Relaxed surfaces of CSn15H64 (P1)

Miller indices refer to the conventional cell with roughly a = 10.3 Å, b = 12.1 Å, c = 12.1 Å, alpha = 96.3°, beta = 110.7°, gamma = 110.5°. A slab's termination, or an adsorbate's site, needn't be the most stable one. Unless it was free, the lattice is the bulk crystal's, which may come from another functional.

A (1-10) slab (2 C, 128 H and 30 Sn atoms), relaxed in r2SCAN+rVV10 with the first 107 atoms held:
160
Lattice="11.9007 0 0 5.0056 11.3989 0 0 0 34.1963" pbc="T T F"
H 2.188 0.141 11.495
H 11.226 3.886 11.486
H 15.494 10.309 11.583
H 6.586 6.356 11.718
Sn 14.18 11.355 11.903
H 5.964 1.005 12.079
H 10.331 6.888 12.065
Sn 7.105 7.911 12.205
H 9.76 1.501 12.343
H 5.75 8.919 12.473
H 5.015 3.955 12.587
H 14.067 7.707 12.583
H 1.536 2.699 12.707
Sn 12.111 3.755 12.942
H 9.487 10.174 12.858
H 8.921 4.83 13.116
H 13.254 10.713 13.187
Sn 5.015 0.329 13.33
H 12.677 5.299 13.401
H 3.665 1.341 13.609
H 8.009 7.775 13.648
H 11.836 0.202 13.74
H 4.423 6.529 13.725
H 7.403 2.602 13.843
Sn 14.985 7.552 14.015
H 11.115 3.123 14.179
Sn 7.94 4.145 14.338
H 11.877 8.738 14.283
H 15.521 9.097 14.512
H 6.597 5.169 14.605
H 2.994 3.954 14.742
H 5.942 0.202 14.759
H 7.194 10.333 14.788
H 10.392 6.444 14.879
Sn 0.914 0.02 15.13
H 14.021 6.865 15.249
Sn 10.867 7.985 15.441
H 1.556 1.543 15.561
H 9.362 0.909 15.693
H 9.49 8.966 15.688
H 8.836 3.994 15.784
H 5.894 7.774 15.823
H 5.275 2.795 15.851
H 13.419 10.862 16.109
Sn 3.935 3.813 16.159
H 12.629 4.814 16.297
C 8.716 0.455 16.444
H 4.975 10.806 16.415
H 7.833 1.078 16.581
H 4.483 5.361 16.631
H 3.792 0.196 16.855
H 8.167 6.592 16.927
H 11.722 7.812 16.91
H 11.086 2.609 17.042
Sn 6.843 7.63 17.235
H 9.254 0.374 17.387
H 2.999 3.131 17.416
H 15.518 8.644 17.363
Sn 11.652 4.144 17.53
H 7.414 9.175 17.691
H 10.33 5.191 17.815
H 6.716 4.009 17.941
H 11.091 10.372 17.88
Sn 4.8 0.043 18.226
H 13.966 6.465 18.153
H 1.557 1.029 18.454
H 5.903 6.973 18.503
H 5.431 1.581 18.629
Sn 14.547 8.004 18.615
H 13.235 9.063 18.892
H 8.958 2.769 19.042
H 12.566 3.982 18.965
H 9.587 7.814 19.054
H 5.029 10.211 19.191
Sn 7.661 3.837 19.354
H 4.443 4.909 19.528
H 8.897 10.839 19.542
Sn 0.542 0.371 19.66
H 11.076 1.384 19.846
H 8.258 5.368 19.818
H 7.597 0.197 20.04
H 3.565 7.85 20.048
H 11.865 6.62 20.136
H 2.957 2.667 20.271
Sn 10.551 7.666 20.457
H 6.702 3.198 20.618
H 7.34 8.714 20.632
Sn 3.476 4.221 20.759
H 11.136 9.21 20.896
H 14.022 5.229 21.026
H 1.386 0.266 21.14
H 10.438 4.017 21.136
H 14.813 10.409 21.26
H 5.858 6.484 21.412
Sn 8.482 0.065 21.495
H 5.292 1.14 21.669
H 9.625 7.023 21.741
Sn 6.391 8.038 21.883
H 9.048 1.61 21.954
H 4.38 4.085 22.201
H 5.042 9.05 22.162
H 12.695 2.839 22.278
H 13.213 7.911 22.293
H 8.78 10.311 22.396
Sn 11.356 3.863 22.569
H 12.492 10.832 22.732
H 8.248 5.048 22.837
H 12.448 4.909 7.848
H 12.145 3.156 7.887
H 5.12 7.837 7.932
H 1.907 3.774 7.983
H 7.397 3.57 8.223
C 12.774 3.958 8.266
H 14.69 6.408 8.454
H 14.678 9.19 8.639
H 2.367 0.747 8.773
Sn 3.708 7.779 8.887
H 9.752 2.681 9.423
H 12.692 3.997 9.351
H 10.361 7.623 9.362
Sn 8.364 3.653 9.627
H 5.689 10.109 9.637
H 5.148 4.811 9.923
H 8.83 5.271 9.908
Sn 1.324 0.245 10.026
H 11.942 1.359 10.2
H 8.218 0.1 10.497
H 12.648 6.553 10.54
H 4.139 7.674 10.535
H 3.669 2.549 10.584
Sn 11.279 7.542 10.798
H 7.465 3.084 10.964
H 8.066 8.595 10.97
Sn 4.156 4.097 11.118
H 11.792 9.113 11.231
H 2.778 5.081 11.346
Sn 4.305 0.459 22.89
H 2.946 1.467 23.14
H 11.898 5.404 23.065
H 11.332 0.296 23.344
H 7.308 7.913 23.317
H 3.553 6.646 23.377
H 6.921 2.732 23.663
Sn 14.175 7.732 23.693
H 10.4 3.18 23.811
Sn 7.27 4.355 24.057
H 14.822 9.25 24.136
H 5.815 5.241 24.177
H 5.183 0.322 24.347
H 2.301 4.164 24.43
H 6.466 10.38 24.73
Sn 0.24 0.171 24.84
H 13.218 7.135 24.974
H 0.955 1.673 25.224
H 8.096 4.422 25.55
H 4.327 2.846 25.812
Sn 3.109 4.038 25.928
H 16.037 11.147 26.065
H 3.821 5.54 26.319
H 1.997 3.608 27.148

A (10-2) slab (2 C, 128 H and 30 Sn atoms), relaxed in r2SCAN+rVV10 with the first 76 atoms held:
160
Lattice="11.5968 0 0 3.3344 17.3312 0 0 0 28.4046" pbc="T T F"
H 7.765 4.213 11.477
H 8.652 8.564 11.501
H 9.415 12.945 11.486
H 13.078 9.041 11.624
H 10.305 17.201 11.631
H 0.354 0.745 11.838
H 1.186 5.056 11.833
H 2.832 13.721 11.914
H 6.435 6.979 12.148
H 5.573 2.622 12.174
H 11.725 8.018 12.165
H 7.265 11.294 12.172
H 8.076 15.622 12.211
H 10.61 3.463 12.583
H 12.243 12.106 12.583
H 13.125 16.476 12.616
Sn 7.004 3.359 12.748
Sn 7.867 7.695 12.744
Sn 8.697 12.03 12.74
H 2.95 0.511 12.913
H 4.423 9.133 12.873
H 5.457 13.485 12.92
Sn 9.483 16.343 12.859
H 3.72 4.817 12.955
H 8.063 2.153 13.334
H 8.907 6.47 13.324
H 9.788 10.821 13.255
H 10.504 15.118 13.475
H 2.28 7.112 13.654
H 3.12 11.456 13.699
H 4.05 15.785 13.658
H 1.496 2.748 13.754
H 6.618 4.454 14.003
H 7.473 8.77 14.015
H 8.324 13.075 14.04
H 5.72 0.084 14.117
Sn 2.618 1.551 14.227
Sn 3.359 5.914 14.216
Sn 4.19 10.214 14.179
Sn 5.109 14.56 14.204
H 11.426 5.739 14.342
H 12.374 10.038 14.327
H 10.613 1.435 14.382
H 13.113 14.422 14.394
H 5.685 10.9 14.634
H 4.062 2.301 14.747
H 4.803 6.656 14.75
H 6.557 15.27 14.764
H 10.166 8.439 14.924
H 9.239 4.162 15.082
H 10.917 12.827 15.066
H 11.755 17.19 15.134
H 1.969 0.628 15.514
H 2.641 5.054 15.508
H 3.518 9.351 15.492
H 4.359 13.684 15.466
Sn 10.681 4.896 15.63
Sn 11.56 9.192 15.567
Sn 9.877 0.577 15.665
Sn 12.337 13.571 15.657
H 6.619 2.006 15.825
H 7.407 6.33 15.82
H 8.233 10.669 15.789
H 11.744 3.691 16.208
H 12.589 7.993 16.219
H 14.275 16.689 16.216
H 13.387 12.366 16.26
H 8.886 15.311 16.265
H 6.831 12.967 16.548
H 5.173 4.29 16.554
H 5.991 8.627 16.558
H 11.098 10.283 16.798
H 8.005 16.762 16.8
H 9.539 1.667 16.938
H 10.319 6.003 16.881
H 11.927 14.668 16.901
H 9.49 10.207 7.173
H 9.095 16.286 7.262
H 11.213 14.52 7.683
H 8.47 12.668 7.997
H 6.462 15.521 8.437
Sn 10.213 15.696 8.41
H 4.072 2.633 8.463
H 5.566 11.213 8.508
Sn 9.327 11.277 8.493
H 4.855 7.014 8.585
H 11.174 16.986 8.982
H 1.911 1.002 9.138
H 10.87 11.729 9.062
H 2.619 5.472 9.199
H 4.298 14.001 9.318
H 3.433 9.708 9.501
Sn 3.337 1.739 9.719
H 8.473 10.498 9.749
H 9.366 14.992 9.715
Sn 4.055 6.154 9.825
Sn 5.769 14.734 9.784
Sn 4.928 10.435 9.89
H 11.596 3.355 9.976
H 13.367 11.984 10.025
H 14.107 16.337 10.007
H 4.422 0.532 10.257
H 5.072 4.91 10.396
H 11.985 8.305 10.43
H 6.022 9.238 10.422
H 6.842 13.539 10.361
H 11.924 14.241 10.814
H 9.398 1.28 10.858
H 10.244 5.631 10.852
H 2.953 2.789 11.01
H 5.467 15.878 11.017
H 3.673 7.221 11.1
H 4.692 11.588 11.128
Sn 10.476 0.044 11.332
Sn 11.306 4.376 11.315
Sn 12.989 13.009 11.336
C 12.049 8.747 11.423
H 11.405 9.624 11.476
H 9.778 16.698 16.926
C 8.86 16.117 16.998
Sn 6.232 3.071 17.108
Sn 7.1 7.439 17.085
Sn 7.945 11.779 17.058
H 2.613 3.033 17.323
H 4.424 11.557 17.328
H 5.251 15.918 17.285
H 3.453 7.192 17.416
H 8.56 8.196 17.547
H 9.407 12.537 17.511
H 7.664 3.799 17.695
H 0.514 1.311 17.965
H 2.212 10.014 18.05
H 3.146 14.243 18.036
H 8.772 15.693 17.998
H 1.27 5.631 18.201
H 5.472 2.207 18.367
H 6.437 6.607 18.423
H 7.301 10.945 18.404
Sn 1.977 1.992 18.52
Sn 3.68 10.692 18.599
Sn 4.556 15.04 18.572
H 12.79 16.361 18.629
H 10.346 3.575 18.711
Sn 2.733 6.352 18.716
H 3.1 0.745 18.832
H 4.719 9.446 19.129
H 5.679 13.892 19.156
H 3.797 5.138 19.274
H 7.715 1.07 19.366
H 9.369 6.063 19.507
H 4.148 16.115 19.838
Sn 9.001 0.082 19.894
H 3.364 11.757 19.896
H 1.69 2.88 19.95
Sn 9.848 4.516 20.046
H 2.4 7.448 19.982
H 10.331 1.059 20.331
H 8.533 3.75 20.819
H 11.147 4.671 21.143
H 11.837 16.492 21.242

A (-111) slab (2 C, 128 H and 30 Sn atoms), relaxed in r2SCAN+rVV10 with the first 106 atoms held:
160
Lattice="12.4495 0 0 0.0525 12.4575 0 0 0 31.901" pbc="T T F"
H 0.188 7.893 11.388
H 1.026 0.156 11.741
H 8.766 1.723 11.747
H 11.876 4.824 11.742
H 7.156 6.401 11.676
H 4.105 3.322 11.806
H 10.388 9.47 11.754
H 5.7 11.022 11.816
H 1.894 7.969 11.888
Sn 11.84 0.367 12.187
Sn 7.135 1.949 12.204
Sn 2.468 3.546 12.243
Sn 10.246 5.07 12.19
Sn 5.554 6.653 12.212
C 0.864 8.111 12.215
Sn 8.755 9.733 12.178
Sn 4.057 11.277 12.212
H 0.721 9.141 12.54
H 3.776 0.459 12.634
H 6.896 3.581 12.647
H 10.025 6.704 12.637
H 8.536 11.374 12.601
H 11.596 1.976 12.704
H 2.211 5.181 12.664
H 5.368 8.281 12.695
H 0.649 7.435 13.042
H 6.756 0.936 13.529
H 9.849 4.06 13.511
H 5.209 5.62 13.528
H 8.328 8.743 13.504
H 3.614 10.283 13.53
H 11.514 11.747 13.461
H 2.084 2.543 13.573
H 3.278 7.779 14.504
H 1.696 0.109 14.631
H 9.478 1.611 14.614
H 0.105 4.729 14.593
H 7.915 6.283 14.605
H 11.097 9.379 14.591
H 6.403 10.94 14.621
H 4.881 3.073 14.695
H 12.41 2.11 15.541
H 3.08 5.191 15.538
H 10.864 6.768 15.542
H 1.55 9.91 15.461
H 9.36 11.438 15.527
H 7.746 3.666 15.558
H 6.225 8.332 15.596
H 4.626 0.483 15.699
Sn 9.079 0.62 15.949
Sn 12.161 3.751 15.94
Sn 7.497 5.31 15.948
Sn 2.815 6.848 15.859
Sn 10.641 8.418 15.928
Sn 1.315 11.537 15.926
Sn 4.4 2.142 16.044
Sn 5.973 9.98 15.969
H 1.154 7.095 16.18
H 5.852 5.552 16.347
H 8.999 8.687 16.313
H 4.324 10.22 16.347
H 12.123 11.777 16.331
H 7.45 0.866 16.399
H 2.747 2.421 16.374
H 10.523 3.988 16.366
H 3.733 7.323 17.22
H 10.096 1.026 17.262
H 0.713 4.19 17.254
H 8.476 5.747 17.28
H 11.612 8.834 17.273
H 6.934 10.432 17.308
H 2.294 11.908 17.277
H 5.339 2.575 17.403
H 0.084 1.418 18.333
H 7.866 2.954 18.349
H 3.217 4.558 18.335
H 10.953 6.083 18.373
H 6.304 7.656 18.405
H 1.613 9.219 18.356
H 9.296 10.846 18.424
H 5.026 12.428 18.87
H 2.724 1.547 19.235
H 5.863 4.691 19.223
H 1.154 6.259 19.228
H 4.263 9.359 19.223
H 11.993 10.937 19.158
H 10.485 3.1 19.297
H 8.942 7.857 19.287
H 6.679 0.047 19.369
C 5.649 0.189 19.696
Sn 1.091 1.811 19.659
Sn 8.842 3.354 19.693
Sn 4.227 4.903 19.669
Sn 11.972 6.484 19.686
Sn 7.305 8.081 19.724
Sn 2.634 9.605 19.672
Sn 10.392 11.189 19.694
H 5.506 1.218 20.022
H 0.871 3.452 20.083
H 8.614 4.994 20.115
H 11.733 8.116 20.129
H 7.049 9.716 20.145
H 2.413 11.239 20.118
H 10.153 0.359 20.176
H 3.984 6.512 20.185
H 5.486 11.97 20.523
H 11.887 9.307 7.016
H 0.949 6.504 7.208
H 2.267 4.183 8
Sn 1.098 5.342 8.45
Sn 11.401 9.379 8.649
H 12.044 4.578 8.699
H 9.981 10.316 8.781
H 11.085 7.795 9.213
H 0.191 10.075 9.593
H 1.594 6.117 9.886
H 10.841 0.033 10.843
H 7.77 9.339 10.839
H 6.131 1.555 10.88
H 1.477 3.124 10.916
H 9.244 4.693 10.861
H 4.467 6.327 10.934
H 3.096 10.881 10.858
H 3.849 3.82 20.939
H 0.653 0.828 20.987
H 8.416 2.371 21.023
H 11.591 5.477 21.012
H 2.225 8.593 20.985
H 10.049 10.151 21.007
H 6.936 7.089 21.065
H 4.861 9.035 22.113
H 0.385 10.675 22.091
H 8.343 12.35 22.088
H 3.389 1.291 22.155
H 6.505 4.686 22.171
H 1.948 6.035 22.222
H 6.204 1.978 22.746
H 5.822 11.603 22.989
H 1.339 3.462 23.096
H 3.142 11.152 23.133
H 11.421 8.521 23.166
H 7.936 9.812 23.187
Sn 7.5 11.463 23.275
Sn 6.078 3.559 23.38
Sn 2.928 0.354 23.504
Sn 1.338 5.115 23.527
Sn 12.009 10.094 23.468
H 4.977 6.705 23.635
Sn 4.453 8.332 23.612
H 2.763 8.38 23.843
H 10.705 11.144 23.813
H 1.296 0.666 23.902
H 4.468 3.831 23.877
H 12.196 5.616 23.882
H 7.132 3.728 24.712
H 3.924 0.741 24.837
H 0.624 10.069 24.804
H 7.853 12.076 24.827
H 2.325 5.351 24.898
H 5.224 9.197 24.868

A (011) slab (2 C, 128 H and 30 Sn atoms), relaxed in r2SCAN+rVV10 with the first 95 atoms held:
160
Lattice="9.997 0 0 0.3472 17.5714 0 0 0 30.2716" pbc="T T F"
H 3.557 5.641 11.447
H 3.762 14.396 11.402
H 9.982 0.526 11.524
H 6.186 4.434 11.464
Sn 2.09 14.072 11.541
Sn 1.89 5.279 11.555
H 0.218 9.294 11.553
H 9.09 3.485 12.102
Sn 7.387 7.54 12.086
H 9.258 12.249 12.068
H 5.928 15.726 12.134
Sn 7.564 16.224 12.054
H 3.079 8.34 12.175
H 3.224 17.101 12.236
H 5.744 7.104 12.252
H 8.386 6.208 12.464
H 8.574 14.919 12.495
H 2.604 11.049 12.597
H 2.333 2.216 12.724
H 5.174 10.019 12.95
H 4.927 1.228 13.063
H 7.749 8.837 13.138
Sn 3.506 9.696 13.124
H 7.823 17.527 13.126
Sn 3.262 0.871 13.221
H 1.515 4.871 13.173
H 1.725 13.702 13.17
Sn 8.752 3.055 13.722
H 0.718 7.832 13.745
Sn 8.936 11.863 13.701
H 7.098 2.641 13.849
H 4.669 12.729 13.833
H 0.824 16.635 13.772
H 4.284 3.879 13.927
H 7.276 11.491 13.863
H 9.72 1.722 14.171
H 9.885 10.52 14.166
H 3.872 6.596 14.369
H 4.059 15.389 14.401
H 6.414 5.495 14.726
H 9.32 13.195 14.701
H 6.668 14.443 14.749
H 9.093 4.372 14.754
H 3.151 9.382 14.765
H 2.919 0.518 14.857
Sn 4.735 5.217 14.891
Sn 5.008 14.046 14.866
Sn 0.363 7.399 15.361
H 2.216 12.239 15.405
Sn 0.486 16.242 15.401
H 8.696 7.027 15.48
H 5.983 8.254 15.494
H 8.826 15.843 15.54
H 6.152 17.056 15.513
H 1.296 6.041 15.809
H 1.845 3.329 15.919
H 1.442 14.905 15.87
H 5.453 10.938 16.027
H 5.215 2.144 16.1
H 7.841 1.2 16.345
H 0.493 0.002 16.41
H 0.727 8.706 16.401
H 8.038 9.926 16.371
Sn 6.187 0.805 16.526
H 4.367 4.891 16.526
Sn 6.37 9.578 16.503
H 4.652 13.632 16.486
C 1.637 3.007 16.939
H 0.593 2.705 17.013
Sn 1.868 11.795 17.019
H 7.361 3.84 17.148
H 3.592 7.8 17.058
H 10.208 11.393 17.137
H 7.547 12.627 17.133
H 3.696 16.697 17.077
H 2.279 2.163 17.191
H 2.825 10.45 17.46
H 1.827 3.83 17.627
H 6.862 6.529 17.657
H 6.991 15.301 17.691
H 9.439 5.489 18.008
Sn 7.767 5.165 18.146
H 6.009 9.191 18.129
H 2.213 13.099 18.069
H 9.581 14.306 18.052
H 5.895 0.387 18.158
Sn 7.914 13.943 18.16
H 4.938 3.342 18.673
H 1.608 6.819 18.739
Sn 3.243 7.317 18.659
H 5.117 12.149 18.707
Sn 3.414 16.205 18.691
H 8.901 8.194 18.841
H 9.103 17.005 18.78
H 1.771 15.769 18.858
H 4.952 17.233 7.243
H 3.043 15.813 8.689
Sn 4.654 16.379 8.691
H 6.294 3.607 8.805
H 5.724 15.055 8.813
H 10.244 17.13 8.9
H 10.146 8.263 8.954
H 9.393 2.251 9.408
H 9.482 10.928 9.415
H 1.976 1.232 9.703
H 2.133 10.071 9.683
Sn 0.311 0.89 9.884
Sn 0.495 9.641 9.899
H 5.362 12.115 10.029
H 4.891 17.427 10.015
H 6.975 12.848 10.171
H 4.203 2.759 10.443
Sn 5.866 3.143 10.391
H 7.907 16.692 10.449
H 1.523 3.962 10.532
H 7.649 8.028 10.469
H 1.686 12.758 10.529
C 6.251 12.195 10.653
H 6.692 11.208 10.79
H 6.781 1.779 10.854
H 0.969 6.635 11.082
H 1.197 15.446 11.061
H 5.975 12.604 11.623
H 8.422 2.185 19.018
H 4.248 6.009 19.1
H 4.408 14.867 19.06
H 8.405 10.895 19.31
H 0.887 1.035 19.613
H 0.987 9.875 19.62
Sn 9.194 0.815 19.687
H 3.498 8.616 19.736
H 7.412 4.788 19.776
Sn 9.319 9.54 19.806
H 7.55 13.549 19.782
H 3.774 17.489 19.756
H 0.56 3.992 20.148
Sn 4.679 2.985 20.324
Sn 4.812 11.741 20.34
H 0.532 12.693 20.382
H 6.52 7.608 20.509
H 3.162 11.338 20.528
H 3.045 2.551 20.566
H 5.697 1.697 20.795
H 5.776 10.4 20.776
H 9.694 6.452 21.13
H 9.863 15.275 21.193
H 8.705 0.634 21.311
H 5.034 4.36 21.272
Sn 0.695 5.101 21.437
H 5.19 13.063 21.35
H 8.999 9.216 21.451
Sn 0.831 13.91 21.539
H 2.479 14.355 21.489
H 2.317 5.621 21.572
Sn 6.158 7.331 22.155
H 4.483 7.046 22.321
H 7.034 5.976 22.712
H 0.212 4.35 22.892
H 6.591 8.702 23.074
H 0.452 13.318 23.094
